Relaxed structures: amorphous Si59Al27B14 oxynitride with 5% N

A learned potential made each cell by melting and quenching, and DFT then relaxed it at 0 K.

A cell of the glass, with its volume free (Al10B5N3O60Si21), relaxed in r2SCAN+rVV10:
99
Lattice="10.8825 0 0 0 10.8825 0 0 0 10.8825" pbc="T T T"
Si 2.363 4.374 0.078
O 3.844 3.781 0.249
B 8.906 8.877 0.215
O 1.508 0.705 0.357
Si 2.048 10.052 0.446
O 7.652 8.513 0.51
O 5.031 1.449 0.577
B 9.043 2.828 0.631
Si 7.141 4.524 0.641
O 6.735 6.117 0.586
N 3.746 10.246 0.626
Si 0.841 2.046 0.85
O 8.649 4.108 1.071
O 9.817 9.239 1.151
N 10.1 2.115 1.305
Si 4.729 2.868 1.265
O 5.182 8.025 1.303
O 1.854 5.177 1.37
Si 6.704 7.554 1.386
O 6.131 3.633 1.487
O 0.41 7.077 1.501
B 1.528 6.385 1.898
O 1.465 9.499 1.873
Si 4.653 9.477 1.856
Si 0.149 8.607 1.998
O 6.052 10.282 2.201
O 1.278 2.461 2.553
O 3.953 2.72 2.636
O 2.31 6.914 2.87
O 7.313 7.391 2.869
Si 10.508 2.093 2.971
O 3.951 9.219 3.263
O 4.7 5.648 3.476
O 10.643 0.653 3.58
Al 2.628 3.17 3.61
O 10.51 8.608 3.58
O 9.701 5.914 3.745
Si 6.563 10.507 3.724
O 9.853 3.273 3.782
O 8.126 10.615 3.781
O 7.443 4.432 3.863
Si 3.225 6.08 3.939
Si 8.974 4.527 4.311
O 2.385 4.745 4.308
Al 9.713 10.335 4.407
O 5.593 0.629 4.499
Si 10.092 7.268 4.549
Si 7.216 7.636 4.483
Al 5.952 5.006 4.562
O 6.253 9.015 4.582
Al 4.452 8.743 4.858
O 3.185 2.336 5.11
O 3.418 7.257 5.128
O 8.691 7.927 5.074
Al 4.108 0.805 5.328
O 6.467 6.52 5.299
O 0.359 7.008 5.6
O 3.478 10.086 5.632
O 5.166 3.981 5.741
O 9.133 4.524 5.908
O 10.039 10.355 6.04
Si 4.024 3.104 6.379
O 1.707 0.42 6.52
B 2.319 10.145 6.516
O 10.532 2.352 6.737
O 4.931 8.262 6.785
O 4.459 1.562 6.935
Al 3.256 7.719 6.868
Al 10.867 0.657 7.004
Si 9.911 3.762 7.147
Al 0.529 6.441 7.224
O 2.096 8.989 7.222
O 3.15 3.824 7.513
O 2.394 6.362 7.504
O 7.695 8.633 7.548
O 0.101 4.862 7.658
Si 6.072 8.785 7.903
O 5.798 10.367 7.86
O 10.413 7.746 8.056
Si 5.337 0.976 8.303
O 8.776 3.589 8.279
Si 3.302 5.217 8.343
N 6.454 2.076 8.534
O 4.83 5.603 8.545
Si 8.769 7.835 8.484
O 10.785 0.03 8.605
O 8.097 6.468 8.923
Al 0.193 9.308 8.975
Si 7.615 2.957 9.165
O 5.845 7.889 9.21
Al 6.364 6.164 9.294
O 4.167 0.631 9.423
O 2.406 5.3 9.675
O 9.303 8.844 9.768
O 6.9 4.362 9.898
O 1.441 9.111 10.174
O 8.39 2.284 10.467
O 1.295 3.194 10.728
B 4.327 0.498 10.773

A cell of the glass, with its volume free (Al10B5N3O62Si22), relaxed in r2SCAN+rVV10:
102
Lattice="11.237 0 0 0 11.237 0 0 0 11.237" pbc="T T T"
O 9.721 2.537 0.136
O 9.332 7.918 0.213
O 5.123 10.308 0.169
O 2.231 3.544 0.32
O 9.428 5.099 0.599
B 5.408 8.934 0.604
O 10.446 10.005 0.554
Al 11.143 1.872 0.725
Al 5.18 6.225 0.819
O 6.895 6.341 0.908
Al 8.636 6.556 0.969
Si 3.969 11.139 1.019
O 7.047 2.459 1.463
O 6.215 8.848 1.661
O 3.042 9.993 1.656
Si 2.001 3.762 1.87
O 4.587 0.873 2.133
O 0.575 2.947 2.148
Si 10.659 10.311 2.108
O 10.886 0.73 2.184
O 2.007 5.332 2.177
Al 6.665 7.372 2.524
O 5.078 6.316 2.602
O 8.408 7.04 2.724
O 0.716 9.597 2.732
B 6.896 2.736 2.766
O 3.085 3.013 2.798
Si 2.294 9.358 2.98
O 9.385 9.949 3.022
Si 4.342 2.1 3.18
O 0.053 6.727 3.158
O 5.655 3.019 3.29
Si 1.588 6.4 3.342
N 2.661 7.742 3.315
Al 0.093 1.895 3.545
O 7.97 2.719 3.613
Al 9.737 6.799 3.877
Al 4.284 7.131 3.978
O 5.856 8.055 4.116
O 2.767 10.311 4.2
O 4.117 1.406 4.607
Si 9.218 9.577 4.596
O 1.971 5.523 4.715
O 1.177 1.462 4.791
O 10.193 2.546 4.828
O 9.372 5.403 4.784
O 9.644 8.114 4.99
O 7.631 9.771 4.953
Si 8.548 2.605 5.112
Si 3.69 11.204 5.149
Si 6.191 9.213 5.197
O 5.064 10.303 5.333
O 9.989 10.665 5.486
N 4.063 6.759 5.818
O 8.145 1.221 5.85
Si 2.772 5.677 6.112
Al 0.242 1.983 6.163
O 8.133 3.745 6.192
Si 8.725 5.255 6.218
O 7.453 6.314 6.457
O 3.106 0.182 6.628
Si 9.245 0.307 6.654
O 6.118 8.314 6.695
O 3.256 4.226 6.777
B 7.351 7.485 7.087
Si 4.502 7.727 7.13
O 1.788 6.353 7.238
O 10.422 1.177 7.267
O 0.983 3.084 7.279
O 9.809 5.551 7.375
O 3.582 9.01 7.479
O 8.444 10.605 7.679
Si 2.348 3.484 7.925
O 8.166 8.02 7.976
Si 3.499 10.584 7.959
O 4.722 6.953 8.538
B 10.221 5.268 8.64
O 4.879 11.001 8.614
Si 1.541 6.157 8.821
Si 8.368 9.446 8.8
O 2.274 10.973 8.972
O 2.919 2.39 9.087
O 2.302 4.675 9.111
O 0.003 6.051 9.186
O 9.701 4.254 9.338
O 9.736 9.394 9.642
O 2.369 7.219 9.714
O 7.1 9.663 9.73
Si 2.236 1.029 9.948
Al 6.003 10.972 9.915
Si 3.971 7.058 10.004
O 6.622 1.225 10.414
O 7.51 3.734 10.53
Al 3.526 3.855 10.483
O 0.841 1.288 10.641
O 4.162 5.542 10.73
Si 9.105 3.902 10.819
B 9.823 9.057 10.981
O 3.315 0.822 11.13
O 4.994 3.183 11.093
Si 6.503 2.627 11.156
N 4.718 7.866 11.231

A cell of the glass, with its volume free (Al10B5N3O60Si21), relaxed in r2SCAN+rVV10:
99
Lattice="11.1885 0 0 0 11.1885 0 0 0 11.1885" pbc="T T T"
Al 4.314 1.476 0.012
O 0.63 3.496 0.198
O 8.127 0.56 0.329
Si 1.295 1.952 0.254
O 2.835 2.091 0.623
Si 0.989 8.634 0.727
N 7.796 3.181 1.018
O 3.569 7.002 0.992
O 5.745 1.434 1.071
Si 6.26 3.959 1.138
O 9.85 4.537 1.137
O 0.177 9.943 1.111
Si 7.329 1.509 1.383
O 6.438 5.585 1.448
O 0.512 1.268 1.518
B 2.342 6.713 1.607
Al 0.498 4.479 1.709
O 1.879 5.468 1.671
B 8.753 3.964 1.762
O 1.543 7.783 1.998
Si 0.247 11.047 2.274
B 6.448 6.365 2.544
O 5.801 3.469 2.679
O 6.632 7.642 2.698
O 7.776 1.184 2.926
O 10.011 11.064 3.016
O 8.438 4.219 3.102
O 0.251 3.912 3.261
O 1.384 10.593 3.339
Si 6.933 3.944 3.725
Si 8.657 0.134 3.842
O 6.325 5.55 3.916
Al 7.507 8.327 4.056
O 7.785 10.019 4.154
O 8.958 7.422 4.263
Si 0.309 4.304 4.8
Si 1.457 10.474 4.964
O 7.156 3.143 5.108
O 10.988 5.836 5.135
O 9.192 0.842 5.253
O 1.84 4.185 5.312
O 4.033 5.626 5.261
O 0.731 0.716 5.418
Si 5.587 6.039 5.39
Si 9.531 6.516 5.446
N 6.198 7.656 5.474
N 10.513 3.14 5.561
O 0.618 9.239 5.622
O 2.938 10.533 5.578
O 8.559 5.27 5.744
Si 10.602 1.489 5.799
Al 8.815 3.601 5.789
Si 2.94 4.845 6.247
O 6.127 4.962 6.498
B 6.53 8.241 6.625
O 9.43 7.4 6.834
Al 6.474 3.16 6.95
O 5.3 1.903 6.994
O 3.536 3.716 7.244
O 2.346 5.959 7.237
O 8.273 2.755 7.298
Al 0.99 8.784 7.271
Al 3.127 10.357 7.303
O 2.792 8.46 7.36
O 10.654 1.411 7.543
O 7.257 8.693 7.577
O 2.743 1.206 7.745
Si 3.973 2.256 7.836
O 4.826 6.762 7.835
Si 3.231 7.054 8.042
O 1.37 10.367 7.986
Si 8.438 7.557 8.11
O 4.617 10.209 8.149
Al 6.055 5.601 8.2
Al 1.106 0.824 8.4
Si 9.277 1.98 8.395
O 0.457 7.678 8.445
O 7.561 6.299 8.517
O 6.094 3.917 8.648
O 8.656 0.587 8.892
O 9.281 8.047 9.373
O 4.394 2.385 9.451
O 9.691 2.966 9.54
O 2.989 6.876 9.629
Si 10.699 7.227 9.644
B 5.74 3.03 9.729
O 10.476 5.635 9.713
Si 5.026 10.101 9.702
O 6.706 1.969 9.783
O 6.614 10.426 9.82
Si 7.477 0.563 10.017
O 0.939 1.312 10.016
O 4.839 8.587 10.32
Al 10.334 4.166 10.552
O 4.145 11.086 10.585
Si 3.479 7.883 10.813
O 5.441 3.781 10.972
O 2.287 8.979 10.998
O 0.002 7.655 11.113

A cell of the glass, with its volume free (Al9B5N4O59Si22), relaxed in r2SCAN+rVV10:
99
Lattice="11.1115 0 0 0 11.1115 0 0 0 11.1115" pbc="T T T"
O 11.103 9.266 0.023
O 2.367 0.335 0.081
O 4.798 0.888 0.071
Si 6.399 0.867 0.209
O 7.976 4.681 0.235
O 6.664 8.119 0.34
O 10.543 0.366 0.643
Al 8.367 8.36 0.642
N 3.185 5.046 0.818
B 10.279 10.128 0.823
Si 3.67 0.236 1.047
O 9.294 7.004 1.027
O 4.209 9.83 1.227
Al 4.683 6.01 1.418
O 9.174 9.707 1.431
O 0.182 5.912 1.702
B 9.942 6.054 1.745
O 6.663 0.784 1.801
Si 7.639 4.733 1.836
Al 1.657 4.998 1.814
O 6.236 5.516 1.98
O 4.035 7.361 2.161
O 3.458 0.902 2.488
O 7.337 3.258 2.477
O 1.019 3.466 2.471
O 9.059 5.212 2.494
Si 3.947 8.88 2.49
Si 6.867 1.827 2.998
O 2.414 9.2 2.975
O 2.348 5.113 3.726
O 4.901 9.225 3.799
O 8.077 1.192 3.876
O 5.481 1.933 3.931
Si 1.264 3.849 3.996
Al 3.529 1.25 4.167
O 10.776 1.2 4.291
O 9.477 10.035 4.446
Si 1.969 9.429 4.492
Si 9.314 0.517 4.576
O 0.458 8.922 4.627
O 2.064 11.107 4.707
N 2.093 2.529 4.843
O 4.624 6.739 4.783
O 0.128 4.365 4.991
Al 3.445 5.554 5.062
Si 4.584 8.294 5.126
Si 1.007 1.208 5.226
B 10.453 9.427 5.243
Al 5.415 2.693 5.55
O 4.133 3.932 5.491
O 3.044 8.791 5.522
N 3.966 1.616 6.109
O 7.005 2.719 6.107
B 3.074 2.934 6.053
O 9.039 0.816 6.228
O 5.613 8.573 6.317
Al 10.342 4.703 6.391
O 2.549 5.96 6.487
O 10.413 9.543 6.578
O 0.596 0.949 6.739
O 9.488 3.285 6.841
Si 8.311 2.229 6.854
O 9.656 6.252 6.895
O 2.461 3.462 7.242
Al 10.378 11.098 7.298
O 5.082 10.73 7.602
Si 4.163 0.908 7.673
Si 2.113 5.01 7.679
Si 5.929 9.359 7.676
O 7.475 9.756 7.763
O 0.452 5.169 7.858
O 7.931 1.554 8.307
Si 10.437 6.403 8.293
O 2.827 0.499 8.508
O 4.906 2.117 8.511
O 11.042 7.861 8.761
O 7.872 4 8.948
O 5.497 8.485 8.992
O 2.646 5.493 9.132
N 10.047 10.745 9.103
Al 8.152 10.258 9.239
B 4.287 2.937 9.418
O 7.079 6.44 9.456
Si 7.985 2.546 9.62
O 9.64 5.825 9.565
O 0.716 1.59 9.668
O 4.783 4.165 9.716
Si 10.418 9.029 9.701
Si 2.269 1.23 9.847
Si 8.134 5.307 9.878
O 3.07 2.63 9.984
O 8.823 8.723 9.983
Si 6.023 7.466 10.136
Si 10.479 0.967 10.26
O 9.424 2.177 10.253
Si 3.683 5.223 10.349
O 7.197 10.869 10.505
O 6.843 2.296 10.706
O 4.755 6.53 10.666

A cell of the glass, with its volume free (Al10B5N3O60Si21), relaxed in r2SCAN+rVV10:
99
Lattice="11.2238 0 0 0 11.2238 0 0 0 11.2238" pbc="T T T"
Si 8.254 6.09 0.016
Si 2.289 9.474 0.126
O 7.149 4.988 0.185
O 2.143 5.363 0.499
Si 1.115 4.024 0.621
Si 7.051 8.72 0.639
O 4.666 6.224 0.804
O 8.175 9.867 0.809
O 11.029 4.7 1.244
O 5.899 0.209 1.29
O 9.085 6.325 1.459
Al 7.779 0.075 1.614
O 8.527 1.625 1.572
O 1.713 2.907 1.58
O 0.436 7.311 1.62
O 2.113 9.355 1.723
O 4.09 1.859 1.838
Al 3.457 5.828 1.907
Si 10.671 6.096 1.987
O 6.5 8.272 2.103
Si 5.344 1.199 2.558
Si 3.01 2.851 2.562
Si 1.511 8.106 2.608
O 3.619 4.312 2.695
Si 8.133 2.574 2.846
O 8.169 4.157 2.925
O 6.524 2.206 2.985
N 2.644 6.975 3.111
Al 8.601 5.758 3.303
O 7.458 10.82 3.419
O 10.326 5.93 3.535
Si 6.374 7.834 3.661
O 0.685 8.768 3.79
O 9.715 10.145 3.932
N 5.03 0.238 3.975
O 9.111 1.995 4.033
O 2.72 2.151 3.968
O 5.081 6.95 3.999
O 7.656 6.963 4.045
B 6.084 10.503 4.059
B 8.571 10.722 4.346
O 6.124 9.237 4.523
Si 3.546 6.909 4.562
Si 11.048 9.64 4.798
Al 3.815 1.331 5.014
O 3.478 5.516 5.395
O 0.754 10.746 5.472
O 8.402 0.075 5.565
Si 9.091 1.604 5.615
O 3.217 8.164 5.563
O 4.944 2.577 5.657
O 10.477 8.669 5.962
Al 4.348 4.268 6.127
O 8.048 2.572 6.325
O 2.589 1.363 6.416
O 10.498 1.551 6.361
Al 0.801 0.771 6.663
Al 6.438 2.809 6.691
O 5.836 4.416 7.085
Si 3 8.418 7.157
Si 11.024 8.286 7.417
O 1.42 8.092 7.5
O 3.531 3.697 7.664
O 3.363 9.886 7.701
Si 2.722 2.305 7.795
O 10.218 6.97 7.86
O 4.058 7.407 7.897
O 1.104 2.512 7.958
O 6.139 2.261 8.361
O 10.976 4.64 8.353
O 1.117 11.213 8.39
O 10.538 9.38 8.514
Al 5.127 3.903 8.75
B 4.087 6.417 8.809
O 3.384 1.42 8.903
Si 0.052 3.217 8.993
Al 2.94 10.981 8.98
Si 10.498 5.988 9.081
O 9.864 2.479 9.18
O 5.221 5.774 9.227
B 6.6 1.349 9.311
O 2.871 5.912 9.266
Si 0.01 10.506 9.406
O 7.924 1.166 9.595
B 9.275 1.311 9.559
O 10.081 0.268 9.927
O 5.708 0.524 9.916
O 9.256 5.708 10.044
O 0.444 6.531 10.066
O 0.84 3.392 10.398
O 4.955 3.577 10.424
Si 1.995 6.492 10.463
O 0.886 9.946 10.634
N 3.451 10.552 10.751
O 7.629 7.542 10.945
O 2.543 7.933 10.86
Al 5.464 5.123 11.006
O 5.786 9.32 11.046
Si 5.111 10.773 11.045

A cell of the glass, with its volume free (Al10B5N3O60Si21), relaxed in r2SCAN+rVV10:
99
Lattice="11.0801 0 0 0 11.0801 0 0 0 11.0801" pbc="T T T"
O 6.689 2.768 0.01
B 1.256 1.713 0.324
O 6.446 5.395 0.268
O 1.046 5.901 0.277
O 3.592 6.163 0.267
O 2.821 10.386 0.256
Si 6.366 7.025 0.385
O 10.181 8.393 0.393
O 7.805 7.664 0.691
N 4.28 3.829 0.751
O 9.594 5.818 0.793
Si 6.027 3.952 0.872
Si 10.942 4.945 0.874
O 8.713 0.158 1.204
B 3.652 5.045 1.172
Si 9.293 7.353 1.28
O 5.375 7.466 1.55
O 1.292 1.917 1.704
O 2.467 8.314 1.795
Si 2.481 9.899 1.754
Al 3.746 7.251 2.021
O 0.947 10.359 2.202
O 3.131 5.474 2.332
O 6.552 3.837 2.395
O 0.107 4.534 2.436
Si 0.634 0.775 2.652
Si 8.704 0.35 2.811
O 9.403 7.431 2.855
O 3.42 10.636 2.85
O 10.208 1.032 3.08
O 7.686 1.586 3.198
O 9.063 3.856 3.337
B 10.432 3.897 3.383
Si 7.586 3.17 3.459
N 8.44 10.08 3.743
O 3.871 7.122 3.873
O 1.445 1 4.148
Al 2.77 5.7 4.086
Al 9.352 8.553 4.159
O 5.562 8.736 4.199
Al 3.081 0.202 4.373
O 0.065 3.299 4.405
B 5.114 7.498 4.356
O 3.316 4.156 4.548
Al 6.968 9.631 4.667
O 1.334 6.28 4.77
O 6.933 3.481 4.928
O 4.16 1.64 5.019
O 5.829 6.477 4.974
O 10.838 8.474 5.015
Si 0.666 2.075 5.222
O 7.933 8.079 5.368
Si 3.395 3.034 5.626
O 6.302 10.945 5.586
Si 0.471 7.23 5.744
O 3.624 10.512 5.84
O 10.681 1.194 6.029
Si 7.031 6.847 5.983
Si 4.901 0.392 6.074
O 1.929 2.511 6.12
Si 7.561 3.857 6.376
O 7.802 5.478 6.424
O 8.935 3.05 6.5
O 10.435 6.382 6.57
O 4.181 3.537 6.924
O 1.522 7.864 6.866
Si 9.676 1.774 7.17
O 6.322 7.388 7.347
O 8.565 0.62 7.539
O 5.084 1.145 7.485
O 6.633 3.361 7.637
Si 5.168 2.714 7.893
Al 9.752 6.358 8.141
O 10.547 2.273 8.397
Si 1.323 8.137 8.422
O 6.946 9.664 8.433
Si 6.879 8.052 8.691
Si 7.872 10.93 8.771
O 8.472 7.603 8.871
O 10.856 7.716 8.859
O 1.485 9.67 8.861
O 9.536 4.898 8.967
O 2.276 7.132 9.277
O 4.622 2.795 9.388
Al 10.007 3.388 9.615
O 6.994 0.86 9.706
O 2.609 4.489 9.733
O 9.157 10.328 9.687
Al 9.663 8.589 9.859
O 6.007 7.624 9.967
Al 1.651 10.74 10.162
Si 2.296 5.959 10.349
B 7.482 1.936 10.413
O 8.864 2.1 10.368
Si 3.467 3.26 10.401
O 2.395 2.073 10.651
N 0.384 0.753 10.796
Al 9.698 0.537 10.937
O 10.944 3.611 11.062
